Relaxed structures from a DFT study of the etch step (*Si)Ge(OH)3 + H2O(g) → *SiH + Ge(OH)4(g) (H2O breaking the last Ge-Si back bond; once the site has reacted with 2 H2O) on Si0.5Ge0.5(100)-(2×1), with one H on each dimer atom

They can include metastable forms, forms that only their symmetry keeps from distorting, and reference structures, such as a clean host or a free molecule. Many lattices were held, and may come from another functional. Learned potentials proposed many of the starting structures, and made any amorphous part.

A slab (28 Ge, 28 H, 3 O and 28 Si atoms), relaxed in r2SCAN+rVV10 with the first 32 atoms held:
87
Lattice="11.0667 0 0 0 11.0667 0 0 0 25" pbc="T T F"
H 3.598 0.842 6.015
H 9.121 0.841 6.005
H 4.704 1.916 6.021
H 10.257 1.954 6.036
H 0.807 3.582 6.037
H 6.372 3.599 6.016
H 1.93 4.685 6.029
H 7.483 4.721 6.046
H 9.133 6.326 6.044
H 3.584 6.371 6
H 4.724 7.489 6.036
H 10.237 7.505 6.044
H 0.831 9.102 6.049
H 6.342 9.119 6.042
H 1.928 10.234 6.016
H 7.467 10.225 6.018
Ge 2.767 0 6.959
Ge 8.3 0 6.959
Si 0 2.767 6.959
Ge 5.533 2.767 6.959
Ge 2.767 5.533 6.959
Si 8.3 5.533 6.959
Si 0 8.3 6.959
Si 5.533 8.3 6.959
Si 1.383 1.383 8.343
Ge 6.917 1.383 8.343
Si 4.15 4.15 8.343
Ge 9.683 4.15 8.343
Si 1.383 6.917 8.343
Si 6.917 6.917 8.343
Ge 4.15 9.683 8.343
Ge 9.683 9.683 8.343
Si 2.724 2.81 9.671
Si 0.059 5.519 9.707
Ge 5.546 5.53 9.724
Si 8.257 8.304 9.691
Si 5.556 11.046 9.716
Ge 0.007 0.02 9.77
Ge 8.333 2.742 9.771
Ge 2.727 8.288 9.767
Ge 4.11 1.374 10.978
Ge 9.651 6.889 10.996
Si 1.382 4.142 11.134
Si 6.941 4.144 11.063
Si 1.337 9.664 11.146
Si 9.727 1.409 11.187
Ge 4.184 6.941 11.206
Ge 6.919 9.676 11.178
Ge 5.525 2.773 12.366
Si 8.296 5.508 12.361
Si 2.775 11.038 12.361
Si 0.044 2.749 12.536
Ge 10.959 8.256 12.508
Ge 8.34 0.062 12.611
Ge 2.756 5.53 12.601
Si 5.552 8.314 12.65
Si 1.513 1.343 13.785
Ge 9.662 4.188 13.837
Si 6.981 6.798 13.801
Ge 6.825 1.456 13.949
Ge 4.254 4.123 13.943
Si 4.098 9.781 13.852
Ge 1.313 6.953 13.993
Si 9.793 9.783 13.963
H 8.08 7.469 14.548
Si 4.976 0.49 15.109
Ge 3.276 2.238 15.131
Si 6.096 5.086 15.134
Ge 2.282 8.89 15.146
Si 0.6 10.683 15.056
Ge 7.795 3.32 15.175
Si 11.04 5.477 15.291
H 0.874 4.52 15.998
O 6.821 8.92 16.019
Ge 8.538 9.425 15.963
H 10.215 6.194 16.293
H 0.255 0.037 16.45
H 5.271 0.129 16.529
H 5.738 5.51 16.518
H 6.336 9.601 16.508
H 2.817 2.553 16.572
H 8.208 2.979 16.624
H 2.673 8.595 16.612
O 8.309 11.05 16.702
H 9.15 0.4 16.921
O 9.462 8.415 17.102
H 8.949 8.239 17.9

A slab (28 Ge, 28 H, 3 O and 28 Si atoms), relaxed in r2SCAN+rVV10 with the first 32 atoms held:
87
Lattice="11.0667 0 0 0 11.0667 0 0 0 25" pbc="T T F"
H 3.598 0.842 6.015
H 9.121 0.841 6.005
H 4.704 1.916 6.021
H 10.257 1.954 6.036
H 0.807 3.582 6.037
H 6.372 3.599 6.016
H 1.93 4.685 6.029
H 7.483 4.721 6.046
H 9.133 6.326 6.044
H 3.584 6.371 6
H 4.724 7.489 6.036
H 10.237 7.505 6.044
H 0.831 9.102 6.049
H 6.342 9.119 6.042
H 1.928 10.234 6.016
H 7.467 10.225 6.018
Ge 2.767 0 6.959
Ge 8.3 0 6.959
Si 0 2.767 6.959
Ge 5.533 2.767 6.959
Ge 2.767 5.533 6.959
Si 8.3 5.533 6.959
Si 0 8.3 6.959
Si 5.533 8.3 6.959
Si 1.383 1.383 8.343
Ge 6.917 1.383 8.343
Si 4.15 4.15 8.343
Ge 9.683 4.15 8.343
Si 1.383 6.917 8.343
Si 6.917 6.917 8.343
Ge 4.15 9.683 8.343
Ge 9.683 9.683 8.343
Si 2.723 2.805 9.672
Si 0.048 5.508 9.706
Ge 5.558 5.526 9.73
Ge 2.752 8.282 9.725
Si 8.252 8.299 9.693
Si 5.552 11.039 9.718
Ge 0 0.036 9.764
Ge 8.323 2.769 9.812
Ge 4.124 1.383 10.981
Ge 9.672 6.909 10.998
Si 1.354 4.114 11.13
Si 6.97 4.225 11.148
Si 1.416 9.698 11.059
Si 9.691 1.375 11.218
Ge 4.155 6.914 11.179
Ge 6.894 9.649 11.186
Ge 5.554 2.763 12.363
Ge 0.011 8.313 12.363
Si 2.773 11.056 12.364
Si 8.335 5.635 12.496
Si 0.01 2.731 12.555
Ge 2.742 5.491 12.572
Si 5.47 8.3 12.633
Ge 8.327 11.041 12.649
Si 1.426 1.267 13.807
Ge 6.816 1.41 13.95
Ge 4.172 4.024 13.907
Ge 9.654 4.191 13.892
Si 6.833 6.835 13.915
Ge 1.335 6.977 13.91
Si 9.833 9.632 13.876
Si 4.062 9.775 13.866
H 9.202 8.536 14.658
Si 4.956 0.469 15.124
Ge 3.205 2.163 15.129
Si 5.979 4.983 15.101
Si 0.509 10.589 15.088
Ge 7.758 3.297 15.174
Ge 2.262 8.872 15.155
Si 0.017 5.527 15.252
Ge 7.158 8.087 15.945
O 7.593 9.826 15.891
H 0.917 4.644 16.046
H 10.296 6.317 16.241
H 5.245 0.127 16.545
H 5.632 5.361 16.503
H 0.14 11.021 16.467
H 2.783 2.539 16.566
H 8.142 2.975 16.636
O 5.507 8.253 16.617
H 2.641 8.524 16.608
H 7.084 10.266 16.586
H 8.867 6.918 17.014
H 5.265 7.471 17.127
O 8.015 7.286 17.281

A slab (28 Ge, 28 H, 3 O and 28 Si atoms), relaxed in r2SCAN+rVV10 with the first 32 atoms held:
87
Lattice="11.0667 0 0 0 11.0667 0 0 0 27.5" pbc="T T F"
H 3.598 0.842 6.015
H 9.121 0.841 6.005
H 4.704 1.916 6.021
H 10.257 1.954 6.036
H 0.807 3.582 6.037
H 6.372 3.599 6.017
H 1.93 4.685 6.029
H 7.483 4.721 6.046
H 9.133 6.326 6.044
H 3.584 6.371 6
H 4.724 7.489 6.036
H 10.237 7.505 6.044
H 0.831 9.102 6.049
H 6.342 9.119 6.042
H 1.928 10.234 6.017
H 7.467 10.225 6.018
Ge 2.767 0 6.959
Ge 8.3 0 6.959
Si 0 2.767 6.959
Ge 5.533 2.767 6.959
Ge 2.767 5.533 6.959
Si 8.3 5.533 6.959
Si 0 8.3 6.959
Si 5.533 8.3 6.959
Si 1.383 1.383 8.343
Ge 6.917 1.383 8.343
Si 4.15 4.15 8.343
Ge 9.683 4.15 8.343
Si 1.383 6.917 8.343
Si 6.917 6.917 8.343
Ge 4.15 9.683 8.343
Ge 9.683 9.683 8.343
Si 2.723 2.81 9.671
Si 0.058 5.518 9.706
Ge 5.542 5.532 9.723
Si 8.256 8.305 9.691
Si 5.556 11.046 9.716
Ge 0.007 0.02 9.768
Ge 8.331 2.744 9.77
Ge 2.726 8.289 9.767
Ge 4.11 1.375 10.978
Ge 9.647 6.888 10.994
Si 1.379 4.14 11.133
Si 6.938 4.145 11.061
Si 1.334 9.663 11.146
Si 9.725 1.408 11.184
Ge 4.181 6.943 11.208
Ge 6.918 9.675 11.181
Ge 5.527 2.771 12.365
Si 8.292 5.509 12.359
Si 2.774 11.038 12.358
Si 0.04 2.749 12.535
Ge 10.955 8.254 12.506
Ge 8.343 0.06 12.611
Ge 2.751 5.528 12.599
Si 5.551 8.313 12.651
Si 1.512 1.343 13.781
Ge 9.655 4.188 13.836
Si 6.979 6.798 13.802
Si 4.097 9.781 13.85
Ge 4.253 4.124 13.938
Ge 6.826 1.455 13.95
Ge 1.309 6.952 13.991
Si 9.793 9.78 13.965
H 8.078 7.468 14.549
Si 4.973 0.491 15.106
Ge 3.275 2.24 15.127
Si 6.093 5.086 15.134
Ge 2.282 8.889 15.142
Si 0.601 10.682 15.053
Ge 7.791 3.32 15.178
Si 11.035 5.478 15.289
H 0.866 4.522 16
O 6.821 8.923 16.03
Ge 8.536 9.43 15.965
H 10.209 6.199 16.289
H 0.255 0.035 16.447
H 5.267 0.127 16.526
H 5.731 5.51 16.516
H 6.334 9.613 16.505
H 2.817 2.555 16.568
H 8.206 2.98 16.626
H 2.673 8.592 16.607
O 8.311 11.059 16.696
H 9.153 0.404 16.922
O 9.463 8.422 17.105
H 8.941 8.227 17.892

A slab (28 Ge, 30 H, 4 O and 28 Si atoms), relaxed in r2SCAN+rVV10 with the first 32 atoms held:
90
Lattice="11.0667 0 0 0 11.0667 0 0 0 27.5" pbc="T T F"
H 3.598 0.842 6.015
H 9.121 0.841 6.005
H 4.704 1.916 6.021
H 10.257 1.954 6.036
H 0.807 3.582 6.037
H 6.372 3.599 6.017
H 1.93 4.685 6.029
H 7.483 4.721 6.046
H 9.133 6.326 6.044
H 3.584 6.371 6
H 4.724 7.489 6.036
H 10.237 7.505 6.044
H 0.831 9.102 6.049
H 6.342 9.119 6.042
H 1.928 10.234 6.017
H 7.467 10.225 6.018
Ge 2.767 0 6.959
Ge 8.3 0 6.959
Si 0 2.767 6.959
Ge 5.533 2.767 6.959
Ge 2.767 5.533 6.959
Si 8.3 5.533 6.959
Si 0 8.3 6.959
Si 5.533 8.3 6.959
Si 1.383 1.383 8.343
Ge 6.917 1.383 8.343
Si 4.15 4.15 8.343
Ge 9.683 4.15 8.343
Si 1.383 6.917 8.343
Si 6.917 6.917 8.343
Ge 4.15 9.683 8.343
Ge 9.683 9.683 8.343
Si 2.721 2.807 9.67
Si 0.059 5.513 9.704
Ge 5.546 5.531 9.725
Si 8.258 8.304 9.69
Si 5.557 11.047 9.715
Ge 0.007 0.022 9.772
Ge 8.332 2.744 9.774
Ge 2.725 8.291 9.765
Ge 4.108 1.372 10.975
Ge 9.651 6.883 10.989
Si 1.366 4.123 11.133
Si 6.945 4.149 11.071
Si 1.341 9.668 11.149
Si 9.726 1.41 11.193
Ge 4.179 6.943 11.201
Ge 6.929 9.684 11.176
Ge 5.522 2.771 12.361
Si 8.318 5.501 12.373
Si 2.778 11.043 12.37
Ge 10.957 8.253 12.495
Ge 8.343 0.07 12.627
Si 0.034 2.737 12.564
Ge 2.743 5.515 12.572
Si 5.555 8.325 12.63
Si 1.509 1.329 13.81
Si 6.97 6.801 13.77
Si 4.122 9.785 13.847
Ge 4.224 4.116 13.919
Ge 9.647 4.166 13.886
Ge 6.812 1.465 13.958
Ge 1.317 6.941 13.957
Si 9.822 9.786 13.961
H 8.013 7.488 14.584
Si 4.979 0.483 15.138
Ge 3.279 2.232 15.128
Si 6.048 5.105 15.095
Ge 2.322 8.846 15.107
Si 0.651 10.63 15.06
Ge 7.738 3.35 15.193
Si 0.009 5.465 15.281
H 0.94 4.587 16.035
Ge 8.607 9.49 15.998
O 6.84 9.209 16.092
H 10.25 6.195 16.287
O 10.505 2.317 16.486
H 5.69 5.56 16.473
H 6.671 8.358 16.517
H 0.354 10.909 16.49
O 8.651 0.122 16.61
H 5.261 0.167 16.563
H 9.91 1.554 16.615
H 2.819 2.575 16.566
H 2.703 8.528 16.572
H 8.038 3.039 16.67
H 0.229 2.102 16.991
H 9.86 7.795 16.981
H 7.815 0.315 17.055
O 9.271 8.488 17.305

A slab (28 Ge, 30 H, 4 O and 28 Si atoms), relaxed in r2SCAN+rVV10 with the first 32 atoms held:
90
Lattice="11.0667 0 0 0 11.0667 0 0 0 27.5" pbc="T T F"
H 3.598 0.842 6.015
H 9.121 0.841 6.005
H 4.704 1.916 6.021
H 10.257 1.954 6.036
H 0.807 3.582 6.037
H 6.372 3.599 6.017
H 1.93 4.685 6.029
H 7.483 4.721 6.046
H 9.133 6.326 6.044
H 3.584 6.371 6
H 4.724 7.489 6.036
H 10.237 7.505 6.044
H 0.831 9.102 6.049
H 6.342 9.119 6.042
H 1.928 10.234 6.017
H 7.467 10.225 6.018
Ge 2.767 0 6.959
Ge 8.3 0 6.959
Si 0 2.767 6.959
Ge 5.533 2.767 6.959
Ge 2.767 5.533 6.959
Si 8.3 5.533 6.959
Si 0 8.3 6.959
Si 5.533 8.3 6.959
Si 1.383 1.383 8.343
Ge 6.917 1.383 8.343
Si 4.15 4.15 8.343
Ge 9.683 4.15 8.343
Si 1.383 6.917 8.343
Si 6.917 6.917 8.343
Ge 4.15 9.683 8.343
Ge 9.683 9.683 8.343
Si 2.723 2.809 9.668
Si 0.05 5.525 9.706
Ge 5.542 5.533 9.725
Si 8.253 8.301 9.695
Si 5.566 11.035 9.719
Ge 0.006 0.027 9.769
Ge 8.333 2.741 9.781
Ge 2.726 8.292 9.755
Ge 4.119 1.373 10.966
Ge 9.67 6.915 11.008
Si 1.371 4.14 11.121
Si 6.947 4.16 11.072
Si 1.346 9.665 11.127
Si 9.704 1.386 11.203
Ge 4.164 6.938 11.198
Ge 6.931 9.674 11.199
Si 2.777 11.043 12.345
Ge 5.524 2.772 12.358
Si 8.3 5.539 12.373
Si 0.033 2.748 12.518
Ge 10.943 8.338 12.503
Ge 2.74 5.52 12.59
Si 5.523 8.308 12.643
Ge 8.411 11.037 12.668
Si 1.481 1.326 13.757
Ge 9.657 4.192 13.834
Si 6.919 6.77 13.814
Ge 6.809 1.397 13.904
Ge 4.208 4.084 13.93
Ge 1.295 6.973 13.94
Si 4.08 9.784 13.86
Si 9.659 9.564 14.135
H 7.895 7.493 14.676
Si 0.518 10.633 14.937
Si 4.953 0.493 15.128
Ge 3.229 2.21 15.115
Ge 7.76 3.295 15.117
Si 6.032 5.042 15.125
Ge 2.252 8.89 15.132
Si 10.971 5.571 15.266
H 7.545 9.234 15.334
H 10.061 6.368 16.143
H 0.719 4.701 16.163
O 7.034 9.428 16.157
H 0.308 0.068 16.366
H 5.715 5.457 16.523
H 5.231 0.186 16.558
H 2.777 2.551 16.554
H 8.175 2.917 16.587
H 2.615 8.61 16.609
H 9.953 0.309 16.652
H 8.541 1.12 16.681
H 9.992 8.395 16.813
O 9.049 0.383 17.092
Ge 8.242 9.706 17.357
O 9.667 8.757 17.658
O 7.393 9.996 18.841
H 7.972 9.92 19.608

A slab (28 Ge, 30 H, 4 O and 28 Si atoms), relaxed in r2SCAN+rVV10 with the first 32 atoms held:
90
Lattice="11.0667 0 0 0 11.0667 0 0 0 27.5" pbc="T T F"
H 3.598 0.842 6.015
H 9.121 0.841 6.005
H 4.704 1.916 6.021
H 10.257 1.954 6.036
H 0.807 3.582 6.037
H 6.372 3.599 6.016
H 1.93 4.685 6.029
H 7.483 4.721 6.046
H 9.133 6.326 6.044
H 3.584 6.371 6
H 4.724 7.489 6.036
H 10.237 7.505 6.044
H 0.831 9.102 6.049
H 6.342 9.119 6.042
H 1.928 10.234 6.016
H 7.467 10.225 6.018
Ge 2.767 0 6.959
Ge 8.3 0 6.959
Si 0 2.767 6.959
Ge 5.533 2.767 6.959
Ge 2.767 5.533 6.959
Si 8.3 5.533 6.959
Si 0 8.3 6.959
Si 5.533 8.3 6.959
Si 1.383 1.383 8.343
Ge 6.917 1.383 8.343
Si 4.15 4.15 8.343
Ge 9.683 4.15 8.343
Si 1.383 6.917 8.343
Si 6.917 6.917 8.343
Ge 4.15 9.683 8.343
Ge 9.683 9.683 8.343
Si 2.722 2.809 9.672
Si 0.055 5.514 9.707
Ge 5.543 5.53 9.725
Ge 2.735 8.288 9.746
Si 8.254 8.303 9.691
Si 5.555 11.044 9.717
Ge 0.004 0.03 9.768
Ge 8.332 2.748 9.786
Ge 4.114 1.378 10.978
Ge 9.666 6.905 10.993
Si 1.367 4.127 11.136
Si 6.95 4.17 11.084
Si 1.37 9.677 11.106
Si 9.714 1.397 11.21
Ge 4.153 6.924 11.194
Ge 6.914 9.669 11.182
Ge 5.529 2.775 12.364
Si 8.313 5.548 12.39
Ge 11.004 8.302 12.446
Si 2.772 11.048 12.362
Ge 8.345 0.023 12.638
Si 0.034 2.744 12.561
Ge 2.735 5.508 12.601
Si 5.507 8.308 12.621
Si 1.483 1.307 13.811
Si 6.891 6.782 13.797
Si 4.087 9.777 13.849
Ge 6.817 1.439 13.937
Ge 4.211 4.077 13.937
Ge 9.657 4.205 13.866
Si 9.823 9.731 13.947
Ge 1.306 6.972 13.956
H 7.801 7.55 14.696
H 9.059 8.901 14.912
Si 4.983 0.465 15.123
Ge 3.259 2.196 15.14
Si 6.028 5.052 15.122
Ge 2.284 8.878 15.145
Si 0.573 10.641 15.09
Ge 7.765 3.325 15.16
Si 10.936 5.625 15.292
H 10.015 6.472 16.1
H 0.675 4.784 16.221
H 7.055 8.168 16.16
H 5.31 0.094 16.53
H 5.699 5.498 16.505
H 0.24 11.047 16.489
H 2.814 2.538 16.578
H 8.157 2.984 16.621
H 2.694 8.549 16.597
O 8.351 0.021 16.752
H 7.712 0.739 16.841
O 6.668 8.651 16.905
H 10.128 9.334 17.633
Ge 7.872 9.655 17.681
O 9.383 8.779 17.895
O 7.068 10.088 19.179
H 7.683 10.442 19.828

A slab (28 Ge, 30 H, 4 O and 28 Si atoms), relaxed in r2SCAN+rVV10 with the first 32 atoms held:
90
Lattice="11.0667 0 0 0 11.0667 0 0 0 27.5" pbc="T T F"
H 3.598 0.842 6.015
H 9.121 0.841 6.005
H 4.704 1.916 6.021
H 10.257 1.954 6.036
H 0.807 3.582 6.037
H 6.372 3.599 6.017
H 1.93 4.685 6.029
H 7.483 4.721 6.046
H 9.133 6.326 6.044
H 3.584 6.371 6
H 4.724 7.489 6.036
H 10.237 7.505 6.044
H 0.831 9.102 6.049
H 6.342 9.119 6.042
H 1.928 10.234 6.017
H 7.467 10.225 6.018
Ge 2.767 0 6.959
Ge 8.3 0 6.959
Si 0 2.767 6.959
Ge 5.533 2.767 6.959
Ge 2.767 5.533 6.959
Si 8.3 5.533 6.959
Si 0 8.3 6.959
Si 5.533 8.3 6.959
Si 1.383 1.383 8.343
Ge 6.917 1.383 8.343
Si 4.15 4.15 8.343
Ge 9.683 4.15 8.343
Si 1.383 6.917 8.343
Si 6.917 6.917 8.343
Ge 4.15 9.683 8.343
Ge 9.683 9.683 8.343
Si 2.723 2.81 9.671
Si 0.058 5.519 9.706
Ge 5.541 5.533 9.724
Si 8.256 8.305 9.691
Si 5.556 11.045 9.714
Ge 0.007 0.021 9.769
Ge 8.331 2.744 9.77
Ge 2.724 8.29 9.768
Ge 4.11 1.371 10.975
Ge 9.65 6.89 10.995
Si 1.376 4.138 11.132
Si 6.937 4.145 11.062
Si 1.333 9.664 11.149
Si 9.726 1.411 11.186
Ge 4.176 6.94 11.208
Ge 6.919 9.678 11.179
Ge 5.529 2.764 12.362
Si 8.296 5.508 12.358
Si 2.775 11.039 12.359
Si 0.044 2.748 12.542
Ge 10.952 8.259 12.512
Ge 8.345 0.061 12.612
Ge 2.744 5.525 12.599
Si 5.549 8.314 12.645
Si 1.514 1.336 13.788
Ge 9.657 4.19 13.841
Si 6.979 6.799 13.794
Si 4.097 9.777 13.849
Ge 4.244 4.11 13.927
Ge 6.827 1.451 13.952
Ge 1.31 6.956 13.992
Si 9.789 9.784 13.972
H 8.063 7.48 14.553
Si 4.98 0.48 15.113
Ge 3.279 2.23 15.134
Si 6.084 5.078 15.109
Ge 2.283 8.89 15.145
Si 0.602 10.68 15.062
Ge 7.791 3.318 15.179
Si 11.004 5.515 15.293
Ge 8.619 9.46 16.033
H 0.799 4.589 16.082
H 10.137 6.274 16.231
O 6.919 8.849 16.187
H 0.275 0.029 16.457
H 5.282 0.103 16.527
H 5.699 5.497 16.49
O 8.36 0.074 16.619
H 2.825 2.555 16.574
H 8.192 3.007 16.638
H 2.681 8.584 16.605
H 6.421 9.55 16.635
O 9.625 8.641 17.231
H 9.011 0.291 17.297
H 7.116 7.352 17.412
H 9.112 7.93 17.669
H 7.565 5.95 17.883
O 7.665 6.889 18.071

A slab (28 Ge, 30 H, 4 O and 28 Si atoms), relaxed in r2SCAN+rVV10 with the first 32 atoms held:
90
Lattice="11.0667 0 0 0 11.0667 0 0 0 27.5" pbc="T T F"
H 3.598 0.842 6.015
H 9.121 0.841 6.005
H 4.704 1.916 6.021
H 10.257 1.954 6.036
H 0.807 3.582 6.037
H 6.372 3.599 6.017
H 1.93 4.685 6.029
H 7.483 4.721 6.046
H 9.133 6.326 6.044
H 3.584 6.371 6
H 4.724 7.489 6.036
H 10.237 7.505 6.044
H 0.831 9.102 6.049
H 6.342 9.119 6.042
H 1.928 10.234 6.017
H 7.467 10.225 6.018
Ge 2.767 0 6.959
Ge 8.3 0 6.959
Si 0 2.767 6.959
Ge 5.533 2.767 6.959
Ge 2.767 5.533 6.959
Si 8.3 5.533 6.959
Si 0 8.3 6.959
Si 5.533 8.3 6.959
Si 1.383 1.383 8.343
Ge 6.917 1.383 8.343
Si 4.15 4.15 8.343
Ge 9.683 4.15 8.343
Si 1.383 6.917 8.343
Si 6.917 6.917 8.343
Ge 4.15 9.683 8.343
Ge 9.683 9.683 8.343
Si 2.722 2.81 9.671
Si 0.054 5.52 9.707
Ge 5.548 5.529 9.723
Si 8.256 8.305 9.693
Si 5.557 11.043 9.713
Ge 0.006 0.022 9.769
Ge 8.333 2.745 9.772
Ge 2.725 8.29 9.766
Ge 4.115 1.373 10.971
Ge 9.642 6.886 11.001
Si 1.372 4.139 11.131
Si 6.944 4.145 11.069
Si 1.335 9.665 11.147
Si 9.727 1.409 11.189
Ge 4.18 6.938 11.197
Ge 6.917 9.675 11.182
Ge 5.532 2.762 12.36
Si 8.289 5.514 12.379
Si 2.777 11.043 12.354
Si 0.032 2.757 12.545
Ge 10.96 8.25 12.508
Ge 8.338 0.065 12.615
Ge 2.759 5.519 12.583
Si 5.543 8.308 12.642
Si 1.52 1.351 13.777
Si 6.961 6.802 13.815
Si 4.102 9.784 13.844
Ge 4.262 4.12 13.918
Ge 9.648 4.197 13.867
Ge 6.836 1.469 13.962
Ge 1.334 6.955 13.977
Si 9.802 9.789 13.96
H 8.042 7.521 14.54
Si 0.615 10.689 15.044
Si 4.986 0.486 15.106
Ge 3.288 2.24 15.121
Ge 2.291 8.892 15.139
Ge 7.774 3.344 15.215
Si 6.065 5.095 15.156
Si 0.057 5.434 15.278
H 0.999 4.44 15.869
Ge 8.637 9.464 16.024
O 6.958 8.867 16.262
H 0.27 0.048 16.437
H 10.422 6.113 16.39
H 5.283 0.105 16.521
H 5.549 5.482 16.493
H 2.831 2.554 16.563
H 2.676 8.592 16.606
H 8.186 2.981 16.656
H 6.453 9.581 16.679
H 9.178 0.552 16.768
O 8.393 11.06 16.803
H 7.259 6.989 17.142
O 9.685 8.504 17.126
O 7.856 6.239 17.285
H 8.72 6.676 17.291
H 9.562 8.808 18.034

A slab (28 Ge, 30 H, 4 O and 28 Si atoms), relaxed in r2SCAN+rVV10 with the first 32 atoms held:
90
Lattice="11.0667 0 0 0 11.0667 0 0 0 27.5" pbc="T T F"
H 3.598 0.842 6.015
H 9.121 0.841 6.005
H 4.704 1.916 6.021
H 10.257 1.954 6.036
H 0.807 3.582 6.037
H 6.372 3.599 6.017
H 1.93 4.685 6.029
H 7.483 4.721 6.046
H 9.133 6.326 6.044
H 3.584 6.371 6
H 4.724 7.489 6.036
H 10.237 7.505 6.044
H 0.831 9.102 6.049
H 6.342 9.119 6.042
H 1.928 10.234 6.017
H 7.467 10.225 6.018
Ge 2.767 0 6.959
Ge 8.3 0 6.959
Si 0 2.767 6.959
Ge 5.533 2.767 6.959
Ge 2.767 5.533 6.959
Si 8.3 5.533 6.959
Si 0 8.3 6.959
Si 5.533 8.3 6.959
Si 1.383 1.383 8.343
Ge 6.917 1.383 8.343
Si 4.15 4.15 8.343
Ge 9.683 4.15 8.343
Si 1.383 6.917 8.343
Si 6.917 6.917 8.343
Ge 4.15 9.683 8.343
Ge 9.683 9.683 8.343
Si 2.723 2.809 9.67
Si 0.058 5.517 9.705
Ge 5.542 5.533 9.724
Si 8.257 8.305 9.69
Si 5.557 11.047 9.714
Ge 0.006 0.021 9.77
Ge 8.33 2.746 9.771
Ge 2.725 8.291 9.767
Ge 4.11 1.373 10.976
Ge 9.647 6.885 10.994
Si 1.374 4.133 11.13
Si 6.937 4.146 11.066
Si 1.334 9.662 11.149
Si 9.724 1.41 11.186
Ge 4.18 6.945 11.206
Ge 6.924 9.682 11.177
Ge 5.527 2.767 12.366
Si 8.291 5.513 12.365
Si 2.777 11.039 12.359
Si 0.038 2.746 12.544
Ge 10.954 8.25 12.506
Ge 8.35 0.061 12.618
Ge 2.749 5.52 12.586
Si 5.556 8.321 12.64
Si 1.513 1.338 13.787
Ge 9.651 4.189 13.846
Si 6.981 6.818 13.8
Si 4.109 9.78 13.844
Ge 4.247 4.126 13.93
Ge 6.824 1.451 13.957
Ge 1.318 6.943 13.978
Si 9.806 9.78 13.969
H 8.065 7.498 14.557
Si 0.633 10.65 15.042
Si 4.974 0.487 15.117
Ge 3.277 2.241 15.123
Si 6.073 5.112 15.119
Ge 2.306 8.866 15.123
Ge 7.758 3.343 15.167
Si 11.016 5.505 15.289
Ge 8.602 9.517 16.009
H 0.818 4.557 16.052
O 6.892 8.986 16.069
H 10.175 6.25 16.26
H 5.255 0.134 16.54
H 5.716 5.523 16.507
H 0.325 10.997 16.456
H 2.805 2.558 16.566
H 8.107 3.041 16.643
H 2.69 8.568 16.59
H 6.408 9.648 16.582
O 8.373 0.079 16.702
H 9.185 0.56 16.946
O 9.561 8.513 17.129
H 0.221 2.092 17.189
H 9.948 2.801 17.392
O 10.4 1.962 17.54
H 9.172 8.518 18.012

A slab (28 Ge, 30 H, 4 O and 28 Si atoms), relaxed in r2SCAN+rVV10 with the first 32 atoms held:
90
Lattice="11.0667 0 0 0 11.0667 0 0 0 27.5" pbc="T T F"
H 3.598 0.842 6.015
H 9.121 0.841 6.005
H 4.704 1.916 6.021
H 10.257 1.954 6.036
H 0.807 3.582 6.037
H 6.372 3.599 6.017
H 1.93 4.685 6.029
H 7.483 4.721 6.046
H 9.133 6.326 6.044
H 3.584 6.371 6
H 4.724 7.489 6.036
H 10.237 7.505 6.044
H 0.831 9.102 6.049
H 6.342 9.119 6.042
H 1.928 10.234 6.017
H 7.467 10.225 6.018
Ge 2.767 0 6.959
Ge 8.3 0 6.959
Si 0 2.767 6.959
Ge 5.533 2.767 6.959
Ge 2.767 5.533 6.959
Si 8.3 5.533 6.959
Si 0 8.3 6.959
Si 5.533 8.3 6.959
Si 1.383 1.383 8.343
Ge 6.917 1.383 8.343
Si 4.15 4.15 8.343
Ge 9.683 4.15 8.343
Si 1.383 6.917 8.343
Si 6.917 6.917 8.343
Ge 4.15 9.683 8.343
Ge 9.683 9.683 8.343
Si 2.723 2.814 9.669
Si 0.059 5.519 9.708
Ge 5.538 5.534 9.724
Si 8.26 8.305 9.691
Si 5.557 11.046 9.716
Ge 0.005 0.019 9.767
Ge 8.331 2.743 9.771
Ge 2.723 8.29 9.767
Ge 4.111 1.379 10.971
Ge 9.654 6.892 10.999
Si 1.381 4.14 11.135
Si 6.938 4.148 11.058
Si 1.332 9.664 11.149
Si 9.725 1.404 11.185
Ge 4.173 6.943 11.21
Ge 6.922 9.674 11.178
Si 2.772 11.047 12.348
Ge 5.53 2.771 12.361
Si 8.296 5.509 12.354
Si 0.04 2.745 12.532
Ge 10.971 8.246 12.523
Ge 8.345 0.056 12.619
Ge 2.744 5.53 12.61
Si 5.55 8.316 12.64
Si 1.51 1.342 13.782
Ge 9.668 4.192 13.824
Si 6.977 6.8 13.792
Si 4.1 9.791 13.825
Ge 4.256 4.125 13.932
Ge 6.828 1.459 13.952
Ge 1.316 6.947 14.03
Si 9.807 9.777 13.98
H 8.063 7.487 14.544
Si 4.965 0.5 15.093
Ge 3.27 2.249 15.123
Si 6.098 5.087 15.126
Ge 2.318 8.89 15.149
Si 0.621 10.674 15.067
Ge 7.801 3.327 15.165
Si 10.957 5.536 15.311
O 6.782 8.966 15.997
Ge 8.497 9.464 15.963
H 9.963 6.293 16.105
H 0.679 4.626 16.182
H 0.267 0.028 16.461
H 5.247 0.13 16.516
H 5.746 5.511 16.511
H 6.282 9.659 16.456
H 2.811 2.565 16.564
H 8.212 2.995 16.617
H 2.806 8.651 16.59
O 8.293 0.039 16.66
H 9.134 0.477 16.832
O 9.255 8.455 17.246
H 10.868 7.774 17.588
O 0.668 7.334 17.68
H 8.558 8.051 17.778
H 1.18 7.904 18.26
